Relaxed point defects in ThVN3 (Pm-3m)

Each is one defect in a periodic cell, named by the atoms that it adds and removes. Nearby atoms may have rearranged, and its site needn't be the most stable one. Unless it was free, the lattice is the bulk crystal's, which may come from another functional.

One N vacancy (N35Th12V12), relaxed in r2SCAN:
59
Lattice="3.8475 7.695 3.8475 3.8475 3.8475 -7.695 -7.695 3.8475 3.8475" pbc="T T T"
V 3.797 3.848 -7.608
Th 1.924 5.771 -5.771
N 1.9 4.028 -4.123
N 1.777 7.687 -4.071
V 0.05 7.694 -3.935
N -0.362 5.85 -3.8
N 3.929 5.796 -3.808
V 4.015 7.719 -3.805
N 3.848 9.619 -3.848
N -3.378 7.703 -1.975
N 3.537 7.694 -1.996
N 3.655 11.571 -1.972
N 0 3.848 -1.924
Th -1.918 5.707 -1.913
Th 2.018 5.773 -1.944
N -0.192 7.701 -1.9
Th 2.027 9.605 -1.924
Th -1.924 9.696 -1.917
Th 5.761 9.658 -1.857
N 0 11.543 -1.924
V -0.002 7.704 -0.09
N 3.985 9.628 -0.075
N 0.362 1.845 -0.048
V -0.01 3.903 0.006
N 1.91 4.127 0.034
N -3.848 5.771 0
N 1.924 7.695 0
N 1.938 11.263 -0.034
V 0.112 11.474 -0.014
V 3.857 11.487 -0.006
N 0.395 13.549 -0.034
N -0.138 5.762 0.075
V -3.731 7.707 0.075
V 3.85 7.686 0.09
N -0.133 9.629 0.069
N -1.9 3.668 0.276
N -1.866 11.729 0.259
N -1.914 7.682 0.369
Th -1.914 5.732 1.857
Th -5.777 5.836 1.913
Th 1.821 5.785 1.924
N -4.135 7.679 1.883
N 4.039 7.689 1.9
Th -1.924 9.619 1.924
Th 1.83 9.617 1.944
N -4.317 3.84 1.975
N 0.193 3.819 1.972
N 0.311 7.696 1.996
N 0.288 11.559 1.964
N -1.933 11.556 3.478
N -1.981 7.508 3.588
V -0.168 7.671 3.805
N -3.715 9.609 3.779
N -0.082 9.594 3.808
V -0.116 11.531 3.773
N -4.243 5.689 3.882
V -3.959 7.763 3.862
N 2.071 7.703 4.071
Th -1.924 9.541 5.765
